Relaxed structures from a DFT study of an adlayer of SiCl on Mo(111)

They can include metastable forms and reference structures, such as a clean host or a free molecule. Learned potentials proposed many of the starting structures, and made any amorphous part.

A slab (Cl8Mo84Si8), relaxed in rev-vdW-DF2 with the first 42 atoms held:
100
Lattice="11.7814 0 0 -5.8907 10.203 0 0 0 27.5" pbc="T T F"
Mo 9.257 0.486 6
Mo 1.683 1.943 6
Mo 5.891 3.401 6
Mo -1.683 4.859 6
Mo 2.525 6.316 6
Mo 6.732 7.774 6
Mo -0.841 9.231 6
Mo 6.732 0.972 6.909
Mo -0.841 2.429 6.909
Mo 3.366 3.887 6.909
Mo 7.574 5.344 6.909
Mo 0 6.802 6.909
Mo 4.208 8.26 6.909
Mo -3.366 9.717 6.909
Mo 0 0 7.818
Mo 4.208 1.458 7.818
Mo 8.415 2.915 7.818
Mo 0.842 4.373 7.818
Mo 5.049 5.83 7.818
Mo -2.525 7.288 7.818
Mo 1.683 8.745 7.818
Mo 9.257 0.486 8.727
Mo 1.683 1.943 8.727
Mo 5.891 3.401 8.727
Mo -1.683 4.859 8.727
Mo 2.525 6.316 8.727
Mo 6.732 7.774 8.727
Mo -0.841 9.231 8.727
Mo 6.732 0.972 9.636
Mo -0.841 2.429 9.636
Mo 3.366 3.887 9.636
Mo 7.574 5.344 9.636
Mo 0 6.802 9.636
Mo 4.208 8.26 9.636
Mo -3.366 9.717 9.636
Mo 0 0 10.545
Mo 4.208 1.458 10.545
Mo 8.415 2.915 10.545
Mo 0.842 4.373 10.545
Mo 5.049 5.83 10.545
Mo -2.525 7.288 10.545
Mo 1.683 8.745 10.545
Mo 9.257 0.486 11.468
Mo 1.683 1.945 11.487
Mo 5.892 3.394 11.465
Mo -1.676 4.86 11.466
Mo 2.525 6.318 11.468
Mo 6.728 7.777 11.465
Mo -0.838 9.23 11.468
Mo 7.572 5.341 12.319
Mo 6.721 0.972 12.387
Mo -0.844 2.438 12.381
Mo 3.376 3.881 12.381
Mo 0.002 6.791 12.388
Mo 4.213 8.268 12.385
Mo -3.374 9.71 12.383
Mo 4.207 1.461 13.316
Mo 8.429 2.902 13.287
Mo 0.84 4.369 13.317
Mo 5.032 5.821 13.289
Mo -2.525 7.303 13.286
Mo 1.683 8.746 13.31
Mo -5.887 10.202 13.318
Mo 9.26 0.519 14.105
Mo 1.681 1.942 14.125
Mo 5.883 3.394 14.131
Mo -1.677 4.856 14.13
Mo 2.549 6.297 14.103
Mo 6.731 7.782 14.128
Mo -0.875 9.217 14.107
Mo 7.57 5.345 14.88
Mo 6.745 0.979 15.169
Mo -0.819 2.405 15.211
Mo 3.33 3.88 15.208
Mo -0.012 6.813 15.163
Mo 4.208 8.248 15.17
Mo -3.354 9.749 15.206
Mo 1.681 8.748 15.83
Mo 11.713 0.033 15.949
Mo 4.204 1.393 15.952
Mo 8.38 3.034 16.044
Mo 0.898 4.412 15.95
Mo 5.157 5.803 16.044
Mo -2.615 7.202 16.041
Si 9.214 0.455 16.637
Si 2.512 6.388 16.635
Si -0.782 9.215 16.635
Si 1.684 1.956 16.726
Si 5.936 3.446 16.679
Si -1.742 4.884 16.679
Si 6.737 7.714 16.679
Si 7.57 5.35 17.378
Cl 8.762 1.86 18.326
Cl 4.987 2.275 18.296
Cl -0.253 4.652 18.294
Cl 3.949 6.049 18.326
Cl -1.783 8.129 18.321
Cl 6.201 9.118 18.296
Cl 1.671 1.939 18.839
Cl 7.573 5.347 19.462

A slab (Cl9Mo84Si9), relaxed in rev-vdW-DF2 with the first 42 atoms held:
102
Lattice="11.7814 0 0 -5.8907 10.203 0 0 0 27.5" pbc="T T F"
Mo 9.257 0.486 6
Mo 1.683 1.943 6
Mo 5.891 3.401 6
Mo -1.683 4.859 6
Mo 2.525 6.316 6
Mo 6.732 7.774 6
Mo -0.841 9.231 6
Mo 6.732 0.972 6.909
Mo -0.841 2.429 6.909
Mo 3.366 3.887 6.909
Mo 7.574 5.344 6.909
Mo 0 6.802 6.909
Mo 4.208 8.26 6.909
Mo -3.366 9.717 6.909
Mo 0 0 7.818
Mo 4.208 1.458 7.818
Mo 8.415 2.915 7.818
Mo 0.842 4.373 7.818
Mo 5.049 5.83 7.818
Mo -2.525 7.288 7.818
Mo 1.683 8.745 7.818
Mo 9.257 0.486 8.727
Mo 1.683 1.943 8.727
Mo 5.891 3.401 8.727
Mo -1.683 4.859 8.727
Mo 2.525 6.316 8.727
Mo 6.732 7.774 8.727
Mo -0.841 9.231 8.727
Mo 6.732 0.972 9.636
Mo -0.841 2.429 9.636
Mo 3.366 3.887 9.636
Mo 7.574 5.344 9.636
Mo 0 6.802 9.636
Mo 4.208 8.26 9.636
Mo -3.366 9.717 9.636
Mo 0 0 10.545
Mo 4.208 1.458 10.545
Mo 8.415 2.915 10.545
Mo 0.842 4.373 10.545
Mo 5.049 5.83 10.545
Mo -2.525 7.288 10.545
Mo 1.683 8.745 10.545
Mo 9.255 0.48 11.468
Mo 1.689 1.944 11.466
Mo 5.886 3.398 11.461
Mo -1.683 4.868 11.47
Mo 2.52 6.327 11.466
Mo 6.74 7.774 11.466
Mo -0.836 9.226 11.495
Mo 6.733 0.974 12.37
Mo -0.843 2.438 12.381
Mo 3.364 3.891 12.376
Mo 7.575 5.351 12.384
Mo -0.001 6.799 12.375
Mo 4.206 8.264 12.379
Mo -3.366 9.713 12.374
Mo 4.218 1.421 13.313
Mo 8.411 2.919 13.275
Mo 0.848 4.386 13.284
Mo 5.04 5.83 13.275
Mo -2.502 7.304 13.329
Mo 1.663 8.741 13.341
Mo 5.883 10.197 13.28
Mo 9.252 0.491 14.103
Mo 1.686 1.943 14.098
Mo 5.886 3.405 14.089
Mo -1.683 4.881 14.114
Mo 2.522 6.32 14.111
Mo 6.724 7.763 14.109
Mo -0.827 9.206 14.2
Mo 6.782 0.995 15.14
Mo -0.833 2.443 15.097
Mo 3.386 3.866 15.142
Mo 7.554 5.354 15.113
Mo 4.198 8.23 15.144
Mo -3.443 9.696 15.146
Mo 0.039 6.783 15.217
Mo 0.006 0.022 15.931
Mo 4.237 1.456 15.904
Mo 8.38 2.953 15.934
Mo 5.022 5.85 15.921
Mo 0.857 4.388 15.959
Mo -2.512 7.329 16.045
Mo 1.653 8.789 16.091
Si 9.209 0.614 16.6
Si 1.783 1.889 16.621
Si 5.891 3.33 16.63
Si -1.574 4.902 16.614
Si 2.517 6.254 16.634
Si 6.589 7.852 16.625
Si 5.956 0.183 17.431
Si -2.25 9.648 17.395
Si -0.462 7.96 17.455
Cl -3.864 6.961 18.207
Cl 10.619 0.348 18.271
Cl 1.169 3.237 18.28
Cl 9.202 3.838 18.265
Cl 5.332 4.785 18.267
Cl 2.673 7.827 18.281
Cl 6.524 0.826 19.329
Cl -3.048 9.956 19.295
Cl -0.373 7.161 19.374

A slab (Cl9Mo84Si9), relaxed in rev-vdW-DF2 with the first 42 atoms held:
102
Lattice="11.7814 0 0 -5.8907 10.203 0 0 0 27.5" pbc="T T F"
Mo 9.257 0.486 6
Mo 1.683 1.943 6
Mo 5.891 3.401 6
Mo -1.683 4.859 6
Mo 2.525 6.316 6
Mo 6.732 7.774 6
Mo -0.841 9.231 6
Mo 6.732 0.972 6.909
Mo -0.841 2.429 6.909
Mo 3.366 3.887 6.909
Mo 7.574 5.344 6.909
Mo 0 6.802 6.909
Mo 4.208 8.26 6.909
Mo -3.366 9.717 6.909
Mo 0 0 7.818
Mo 4.208 1.458 7.818
Mo 8.415 2.915 7.818
Mo 0.842 4.373 7.818
Mo 5.049 5.83 7.818
Mo -2.525 7.288 7.818
Mo 1.683 8.745 7.818
Mo 9.257 0.486 8.727
Mo 1.683 1.943 8.727
Mo 5.891 3.401 8.727
Mo -1.683 4.859 8.727
Mo 2.525 6.316 8.727
Mo 6.732 7.774 8.727
Mo -0.841 9.231 8.727
Mo 6.732 0.972 9.636
Mo -0.841 2.429 9.636
Mo 3.366 3.887 9.636
Mo 7.574 5.344 9.636
Mo 0 6.802 9.636
Mo 4.208 8.26 9.636
Mo -3.366 9.717 9.636
Mo 0 0 10.545
Mo 4.208 1.458 10.545
Mo 8.415 2.915 10.545
Mo 0.842 4.373 10.545
Mo 5.049 5.83 10.545
Mo -2.525 7.288 10.545
Mo 1.683 8.745 10.545
Mo 9.258 0.493 11.468
Mo 1.694 1.936 11.467
Mo 5.894 3.398 11.467
Mo -1.677 4.86 11.472
Mo 2.515 6.326 11.469
Mo 6.726 7.776 11.465
Mo -0.837 9.224 11.479
Mo 6.733 0.966 12.359
Mo -0.829 2.438 12.384
Mo 3.372 3.888 12.374
Mo 7.568 5.343 12.355
Mo -0.007 6.81 12.393
Mo 4.205 8.274 12.386
Mo -3.358 9.711 12.388
Mo 4.226 1.446 13.302
Mo 8.427 2.926 13.299
Mo 0.852 4.374 13.288
Mo 5.023 5.834 13.281
Mo -2.539 7.276 13.305
Mo 1.685 8.761 13.314
Mo 5.892 10.198 13.288
Mo 9.274 0.502 14.117
Mo 1.708 1.929 14.095
Mo 5.877 3.379 14.116
Mo -1.689 4.865 14.124
Mo 2.514 6.333 14.098
Mo 6.729 7.781 14.107
Mo -0.839 9.223 14.139
Mo 7.467 5.335 15.046
Mo 6.813 1.029 15.067
Mo 3.371 3.836 15.146
Mo -3.363 9.691 15.144
Mo -0.796 2.42 15.152
Mo 0.002 6.809 15.155
Mo 4.189 8.25 15.188
Mo 0.024 0.052 15.945
Mo 0.989 4.36 15.949
Mo 4.985 5.864 15.947
Mo 4.298 1.363 16.053
Mo 8.432 3.057 16.078
Mo -2.646 7.124 16.062
Mo 1.62 8.877 16.09
Si 9.348 0.457 16.62
Si 1.664 1.955 16.617
Si 5.914 3.304 16.639
Si 2.524 6.369 16.618
Si 6.629 7.734 16.639
Si -1.376 4.863 16.656
Si -1.037 8.993 16.67
Si 6.221 0.463 17.479
Si 8.26 5.176 17.485
Cl 5.077 4.669 18.245
Cl 3.049 1.64 18.324
Cl 9.145 1.9 18.308
Cl 6.293 9.221 18.308
Cl 0.003 4.516 18.381
Cl 2.029 7.66 18.372
Cl -1.971 8.05 18.429
Cl 6.321 0.752 19.52
Cl 8.043 5.296 19.535

A slab (Cl9Mo84Si9), relaxed in rev-vdW-DF2 with the first 42 atoms held:
102
Lattice="11.7814 0 0 -5.8907 10.203 0 0 0 27.5" pbc="T T F"
Mo 9.257 0.486 6
Mo 1.683 1.943 6
Mo 5.891 3.401 6
Mo -1.683 4.859 6
Mo 2.525 6.316 6
Mo 6.732 7.774 6
Mo -0.841 9.231 6
Mo 6.732 0.972 6.909
Mo -0.841 2.429 6.909
Mo 3.366 3.887 6.909
Mo 7.574 5.344 6.909
Mo 0 6.802 6.909
Mo 4.208 8.26 6.909
Mo -3.366 9.717 6.909
Mo 0 0 7.818
Mo 4.208 1.458 7.818
Mo 8.415 2.915 7.818
Mo 0.842 4.373 7.818
Mo 5.049 5.83 7.818
Mo -2.525 7.288 7.818
Mo 1.683 8.745 7.818
Mo 9.257 0.486 8.727
Mo 1.683 1.943 8.727
Mo 5.891 3.401 8.727
Mo -1.683 4.859 8.727
Mo 2.525 6.316 8.727
Mo 6.732 7.774 8.727
Mo -0.841 9.231 8.727
Mo 6.732 0.972 9.636
Mo -0.841 2.429 9.636
Mo 3.366 3.887 9.636
Mo 7.574 5.344 9.636
Mo 0 6.802 9.636
Mo 4.208 8.26 9.636
Mo -3.366 9.717 9.636
Mo 0 0 10.545
Mo 4.208 1.458 10.545
Mo 8.415 2.915 10.545
Mo 0.842 4.373 10.545
Mo 5.049 5.83 10.545
Mo -2.525 7.288 10.545
Mo 1.683 8.745 10.545
Mo 9.267 0.481 11.49
Mo 1.679 1.938 11.466
Mo 5.895 3.401 11.463
Mo -1.688 4.854 11.462
Mo 2.524 6.327 11.467
Mo 6.732 7.78 11.467
Mo -0.838 9.228 11.478
Mo 6.73 0.973 12.374
Mo -0.835 2.432 12.366
Mo 3.36 3.889 12.375
Mo 7.571 5.348 12.377
Mo -0.002 6.8 12.379
Mo 4.207 8.257 12.372
Mo -3.376 9.717 12.382
Mo 4.193 1.45 13.285
Mo 8.425 2.883 13.311
Mo 0.835 4.384 13.279
Mo 5.054 5.837 13.281
Mo -2.527 7.278 13.296
Mo 1.705 8.765 13.326
Mo 5.887 10.198 13.334
Mo 1.674 1.936 14.107
Mo 5.889 3.41 14.093
Mo -1.68 4.855 14.09
Mo 2.527 6.326 14.108
Mo 6.731 7.776 14.116
Mo -0.861 9.223 14.106
Mo 9.291 0.483 14.173
Mo 6.631 0.978 15.141
Mo -0.794 2.442 15.149
Mo 3.376 3.886 15.103
Mo 7.576 5.313 15.151
Mo 0.002 6.844 15.177
Mo 4.267 8.22 15.179
Mo -3.343 9.664 15.178
Mo 4.2 1.522 15.929
Mo 8.424 2.884 15.904
Mo 0.824 4.397 15.941
Mo -2.577 7.264 15.933
Mo 1.674 8.801 15.91
Mo 5.036 5.848 15.964
Mo 11.748 0.025 16.079
Si 1.6 2.058 16.608
Si 5.974 3.379 16.63
Si -1.682 4.742 16.61
Si 2.511 6.446 16.628
Si 6.732 7.706 16.648
Si -0.868 9.177 16.679
Si 7.822 0.828 17.393
Si 10.14 1.589 17.417
Si 3.705 9.367 17.408
Cl 3.027 1.78 18.258
Cl 5.311 4.733 18.288
Cl 1.605 5.24 18.271
Cl -2.203 6.093 18.276
Cl -4.95 9.281 18.288
Cl -1.039 9.134 18.774
Cl 7.148 1.21 19.322
Cl -1.06 2.222 19.315
Cl 3.783 8.543 19.318

A slab (Cl9Mo84Si9), relaxed in rev-vdW-DF2 with the first 42 atoms held:
102
Lattice="11.7814 0 0 -5.8907 10.203 0 0 0 27.5" pbc="T T F"
Mo 9.257 0.486 6
Mo 1.683 1.943 6
Mo 5.891 3.401 6
Mo -1.683 4.859 6
Mo 2.525 6.316 6
Mo 6.732 7.774 6
Mo -0.841 9.231 6
Mo 6.732 0.972 6.909
Mo -0.841 2.429 6.909
Mo 3.366 3.887 6.909
Mo 7.574 5.344 6.909
Mo 0 6.802 6.909
Mo 4.208 8.26 6.909
Mo -3.366 9.717 6.909
Mo 0 0 7.818
Mo 4.208 1.458 7.818
Mo 8.415 2.915 7.818
Mo 0.842 4.373 7.818
Mo 5.049 5.83 7.818
Mo -2.525 7.288 7.818
Mo 1.683 8.745 7.818
Mo 9.257 0.486 8.727
Mo 1.683 1.943 8.727
Mo 5.891 3.401 8.727
Mo -1.683 4.859 8.727
Mo 2.525 6.316 8.727
Mo 6.732 7.774 8.727
Mo -0.841 9.231 8.727
Mo 6.732 0.972 9.636
Mo -0.841 2.429 9.636
Mo 3.366 3.887 9.636
Mo 7.574 5.344 9.636
Mo 0 6.802 9.636
Mo 4.208 8.26 9.636
Mo -3.366 9.717 9.636
Mo 0 0 10.545
Mo 4.208 1.458 10.545
Mo 8.415 2.915 10.545
Mo 0.842 4.373 10.545
Mo 5.049 5.83 10.545
Mo -2.525 7.288 10.545
Mo 1.683 8.745 10.545
Mo 9.263 0.487 11.467
Mo 1.686 1.945 11.498
Mo 5.881 3.397 11.461
Mo -1.675 4.859 11.461
Mo 2.526 6.308 11.466
Mo 6.734 7.786 11.467
Mo -0.848 9.235 11.466
Mo 6.732 0.962 12.376
Mo -0.842 2.426 12.372
Mo 3.36 3.89 12.379
Mo 7.566 5.346 12.368
Mo 0.001 6.8 12.381
Mo 4.201 8.256 12.396
Mo -3.368 9.715 12.382
Mo 0.02 0.014 13.322
Mo 4.189 1.454 13.331
Mo 8.411 2.926 13.277
Mo 0.844 4.354 13.323
Mo 5.05 5.829 13.283
Mo -2.524 7.289 13.296
Mo 1.671 8.744 13.28
Mo 9.267 0.484 14.104
Mo 5.891 3.393 14.09
Mo -1.689 4.875 14.086
Mo 2.518 6.314 14.119
Mo 6.727 7.785 14.113
Mo -0.848 9.245 14.101
Mo 1.695 1.929 14.209
Mo 6.754 0.991 15.126
Mo -0.885 2.421 15.127
Mo 3.422 3.911 15.148
Mo 4.205 8.289 15.093
Mo 7.563 5.369 15.151
Mo 0.001 6.826 15.183
Mo -3.359 9.685 15.193
Mo 8.381 2.894 15.908
Mo 0.797 4.351 15.944
Mo 5.074 5.825 15.926
Mo 1.648 8.749 15.927
Mo 0 0.051 16.041
Mo -2.557 7.261 15.967
Mo 4.187 1.447 16.059
Si 9.195 0.593 16.625
Si 5.918 3.513 16.609
Si -1.625 4.908 16.598
Si 2.314 6.312 16.62
Si 6.804 7.663 16.632
Si -0.789 9.232 16.613
Si 2.171 0.686 17.436
Si 0.253 2.241 17.418
Si 2.525 3.099 17.399
Cl 8.906 3.98 18.216
Cl 3.897 6.321 18.161
Cl 5.794 8.876 18.225
Cl 5.508 2.063 18.271
Cl -1.595 7.923 18.271
Cl 2.45 9.544 18.276
Cl 2.495 0.16 19.418
Cl -0.441 2.2 19.377
Cl 2.825 3.61 19.394

A slab (Cl11Mo84Si11), relaxed in rev-vdW-DF2 with the first 42 atoms held:
106
Lattice="11.7814 0 0 -5.8907 10.203 0 0 0 27.5" pbc="T T F"
Mo 9.257 0.486 6
Mo 1.683 1.943 6
Mo 5.891 3.401 6
Mo -1.683 4.859 6
Mo 2.525 6.316 6
Mo 6.732 7.774 6
Mo -0.841 9.231 6
Mo 6.732 0.972 6.909
Mo -0.841 2.429 6.909
Mo 3.366 3.887 6.909
Mo 7.574 5.344 6.909
Mo 0 6.802 6.909
Mo 4.208 8.26 6.909
Mo -3.366 9.717 6.909
Mo 0 0 7.818
Mo 4.208 1.458 7.818
Mo 8.415 2.915 7.818
Mo 0.842 4.373 7.818
Mo 5.049 5.83 7.818
Mo -2.525 7.288 7.818
Mo 1.683 8.745 7.818
Mo 9.257 0.486 8.727
Mo 1.683 1.943 8.727
Mo 5.891 3.401 8.727
Mo -1.683 4.859 8.727
Mo 2.525 6.316 8.727
Mo 6.732 7.774 8.727
Mo -0.841 9.231 8.727
Mo 6.732 0.972 9.636
Mo -0.841 2.429 9.636
Mo 3.366 3.887 9.636
Mo 7.574 5.344 9.636
Mo 0 6.802 9.636
Mo 4.208 8.26 9.636
Mo -3.366 9.717 9.636
Mo 0 0 10.545
Mo 4.208 1.458 10.545
Mo 8.415 2.915 10.545
Mo 0.842 4.373 10.545
Mo 5.049 5.83 10.545
Mo -2.525 7.288 10.545
Mo 1.683 8.745 10.545
Mo -1.67 4.867 11.448
Mo 9.261 0.469 11.472
Mo 1.69 1.947 11.503
Mo 5.881 3.39 11.458
Mo 2.533 6.317 11.475
Mo 6.726 7.786 11.47
Mo -0.847 9.239 11.467
Mo 7.573 5.345 12.338
Mo 6.729 0.954 12.387
Mo -0.839 2.424 12.376
Mo 3.367 3.89 12.383
Mo 0.012 6.804 12.358
Mo 4.213 8.258 12.396
Mo -3.378 9.725 12.392
Mo 8.419 2.892 13.24
Mo 0.004 0.023 13.327
Mo 4.186 1.459 13.331
Mo 0.866 4.366 13.321
Mo 5.061 5.812 13.294
Mo -2.535 7.306 13.279
Mo 1.669 8.736 13.305
Mo 9.257 0.47 14.117
Mo 5.892 3.388 14.088
Mo -1.665 4.865 14.054
Mo 2.543 6.324 14.123
Mo 6.729 7.768 14.126
Mo -0.865 9.249 14.116
Mo 1.686 1.955 14.226
Mo 7.63 5.291 14.979
Mo 6.751 0.961 15.145
Mo -0.882 2.478 15.149
Mo -0.093 6.846 15.07
Mo 4.217 8.262 15.111
Mo 3.452 3.915 15.185
Mo -3.4 9.704 15.194
Mo 8.414 2.904 15.932
Mo 0.904 4.462 15.997
Mo -0.042 0.136 16.061
Mo 4.161 1.437 16.059
Mo 5.331 5.788 16.107
Mo -2.647 7.188 16.071
Mo 1.627 8.633 16.057
Si -1.565 4.926 16.529
Si 9.152 0.576 16.624
Si 5.918 3.373 16.593
Si 2.901 6.326 16.638
Si 6.653 7.945 16.642
Si -0.823 9.251 16.605
Si 2.131 0.728 17.448
Si 0.257 2.341 17.418
Si 2.558 3.112 17.439
Si 0.775 6.547 17.472
Si 7.491 5.862 17.62
Cl 5.462 1.989 18.28
Cl 8.315 3.707 18.334
Cl -1.794 8.164 18.271
Cl 5.631 9.083 18.279
Cl 2.409 9.649 18.338
Cl 4.212 6.189 18.396
Cl -0.537 2.42 19.334
Cl 2.841 3.576 19.441
Cl 2.357 0.253 19.46
Cl 0.626 6.506 19.533
Cl 7.357 6.408 19.651

A slab (Cl11Mo84Si11), relaxed in rev-vdW-DF2 with the first 42 atoms held:
106
Lattice="11.7814 0 0 -5.8907 10.203 0 0 0 27.5" pbc="T T F"
Mo 9.257 0.486 6
Mo 1.683 1.943 6
Mo 5.891 3.401 6
Mo -1.683 4.859 6
Mo 2.525 6.316 6
Mo 6.732 7.774 6
Mo -0.841 9.231 6
Mo 6.732 0.972 6.909
Mo -0.841 2.429 6.909
Mo 3.366 3.887 6.909
Mo 7.574 5.344 6.909
Mo 0 6.802 6.909
Mo 4.208 8.26 6.909
Mo -3.366 9.717 6.909
Mo 0 0 7.818
Mo 4.208 1.458 7.818
Mo 8.415 2.915 7.818
Mo 0.842 4.373 7.818
Mo 5.049 5.83 7.818
Mo -2.525 7.288 7.818
Mo 1.683 8.745 7.818
Mo 9.257 0.486 8.727
Mo 1.683 1.943 8.727
Mo 5.891 3.401 8.727
Mo -1.683 4.859 8.727
Mo 2.525 6.316 8.727
Mo 6.732 7.774 8.727
Mo -0.841 9.231 8.727
Mo 6.732 0.972 9.636
Mo -0.841 2.429 9.636
Mo 3.366 3.887 9.636
Mo 7.574 5.344 9.636
Mo 0 6.802 9.636
Mo 4.208 8.26 9.636
Mo -3.366 9.717 9.636
Mo 0 0 10.545
Mo 4.208 1.458 10.545
Mo 8.415 2.915 10.545
Mo 0.842 4.373 10.545
Mo 5.049 5.83 10.545
Mo -2.525 7.288 10.545
Mo 1.683 8.745 10.545
Mo -1.67 4.867 11.448
Mo 9.261 0.469 11.472
Mo 1.69 1.947 11.503
Mo 5.881 3.39 11.458
Mo 2.533 6.317 11.476
Mo 6.726 7.786 11.47
Mo -0.848 9.239 11.467
Mo 7.572 5.345 12.337
Mo 6.728 0.954 12.387
Mo -0.839 2.424 12.376
Mo 3.367 3.89 12.383
Mo 0.012 6.804 12.358
Mo 4.213 8.259 12.397
Mo -3.378 9.725 12.392
Mo 8.419 2.892 13.24
Mo 0.004 0.023 13.327
Mo 4.186 1.459 13.331
Mo 0.866 4.366 13.32
Mo 5.061 5.813 13.295
Mo -2.535 7.305 13.279
Mo 1.669 8.736 13.305
Mo 9.257 0.471 14.117
Mo 5.891 3.388 14.087
Mo -1.665 4.864 14.054
Mo 2.543 6.323 14.124
Mo 6.728 7.768 14.127
Mo -0.866 9.248 14.117
Mo 1.686 1.955 14.226
Mo 7.63 5.291 14.979
Mo 6.75 0.96 15.145
Mo -0.882 2.478 15.148
Mo -0.092 6.845 15.07
Mo 4.217 8.262 15.113
Mo 3.451 3.915 15.185
Mo -3.4 9.704 15.193
Mo 8.412 2.905 15.931
Mo 0.904 4.462 15.997
Mo -0.043 0.136 16.062
Mo 4.16 1.438 16.06
Mo 5.331 5.787 16.109
Mo -2.647 7.188 16.07
Mo 1.627 8.633 16.057
Si -1.565 4.926 16.529
Si 9.152 0.577 16.623
Si 5.918 3.373 16.593
Si 2.9 6.326 16.638
Si 6.654 7.946 16.642
Si -0.823 9.253 16.605
Si 2.13 0.728 17.448
Si 0.256 2.341 17.418
Si 2.557 3.112 17.439
Si 0.776 6.548 17.472
Si 7.492 5.861 17.621
Cl 5.459 1.99 18.281
Cl 8.316 3.705 18.333
Cl -1.794 8.165 18.27
Cl 5.63 9.084 18.28
Cl 2.41 9.652 18.338
Cl 4.211 6.19 18.397
Cl -0.537 2.422 19.334
Cl 2.838 3.576 19.441
Cl 2.357 0.253 19.46
Cl 0.626 6.507 19.533
Cl 7.361 6.406 19.651

A slab (Cl11Mo84Si11), relaxed in rev-vdW-DF2 with the first 42 atoms held:
106
Lattice="11.7814 0 0 -5.8907 10.203 0 0 0 27.5" pbc="T T F"
Mo 9.257 0.486 6
Mo 1.683 1.943 6
Mo 5.891 3.401 6
Mo -1.683 4.859 6
Mo 2.525 6.316 6
Mo 6.732 7.774 6
Mo -0.841 9.231 6
Mo 6.732 0.972 6.909
Mo -0.841 2.429 6.909
Mo 3.366 3.887 6.909
Mo 7.574 5.344 6.909
Mo 0 6.802 6.909
Mo 4.208 8.26 6.909
Mo -3.366 9.717 6.909
Mo 0 0 7.818
Mo 4.208 1.458 7.818
Mo 8.415 2.915 7.818
Mo 0.842 4.373 7.818
Mo 5.049 5.83 7.818
Mo -2.525 7.288 7.818
Mo 1.683 8.745 7.818
Mo 9.257 0.486 8.727
Mo 1.683 1.943 8.727
Mo 5.891 3.401 8.727
Mo -1.683 4.859 8.727
Mo 2.525 6.316 8.727
Mo 6.732 7.774 8.727
Mo -0.841 9.231 8.727
Mo 6.732 0.972 9.636
Mo -0.841 2.429 9.636
Mo 3.366 3.887 9.636
Mo 7.574 5.344 9.636
Mo 0 6.802 9.636
Mo 4.208 8.26 9.636
Mo -3.366 9.717 9.636
Mo 0 0 10.545
Mo 4.208 1.458 10.545
Mo 8.415 2.915 10.545
Mo 0.842 4.373 10.545
Mo 5.049 5.83 10.545
Mo -2.525 7.288 10.545
Mo 1.683 8.745 10.545
Mo 9.261 0.484 11.469
Mo 1.687 1.945 11.5
Mo 5.889 3.389 11.474
Mo -1.672 4.855 11.461
Mo 2.521 6.312 11.466
Mo 6.729 7.788 11.456
Mo -0.844 9.24 11.466
Mo 6.729 0.957 12.379
Mo -0.847 2.425 12.38
Mo 3.366 3.882 12.381
Mo 7.581 5.348 12.368
Mo 0.012 6.801 12.361
Mo 4.206 8.251 12.389
Mo -3.368 9.724 12.375
Mo -2.528 7.291 13.246
Mo 0.01 0.019 13.317
Mo 4.194 1.456 13.339
Mo 8.423 2.918 13.289
Mo 0.855 4.347 13.325
Mo 5.044 5.821 13.263
Mo 1.677 8.753 13.295
Mo 9.247 0.462 14.113
Mo 5.895 3.383 14.099
Mo -1.677 4.875 14.125
Mo 2.521 6.294 14.119
Mo 6.736 7.788 14.103
Mo -0.847 9.245 14.131
Mo 1.68 1.963 14.224
Mo 0.013 6.82 15.031
Mo -0.858 2.431 15.134
Mo 7.544 5.341 15.128
Mo 4.207 8.263 15.107
Mo 6.76 1.011 15.164
Mo 3.427 3.876 15.191
Mo -3.384 9.708 15.154
Mo 8.413 2.894 15.908
Mo 5.13 5.848 15.875
Mo -2.547 7.313 15.916
Mo 11.741 0.052 16.014
Mo 4.171 1.477 16.04
Mo 1.664 8.631 16.01
Mo 0.854 4.399 16.105
Si 9.189 0.578 16.622
Si -1.591 5.007 16.617
Si 2.621 6.34 16.618
Si 6.841 7.649 16.633
Si -0.795 9.122 16.627
Si 5.953 3.449 16.689
Si 2.097 0.642 17.391
Si 0.249 2.238 17.448
Si 2.578 3.019 17.484
Si 0.65 6.232 17.992
Si -1.48 7.159 18.112
Cl 5.694 8.828 18.142
Cl 5.228 0.493 18.189
Cl 9.068 3.962 18.176
Cl 4.147 6.067 18.206
Cl 2.492 9.561 18.299
Cl 6.072 3.476 18.803
Cl -3.539 10.143 19.326
Cl -0.429 2.117 19.412
Cl 2.9 3.316 19.505
Cl 1.356 6.301 19.961
Cl -2.242 7.11 20.028
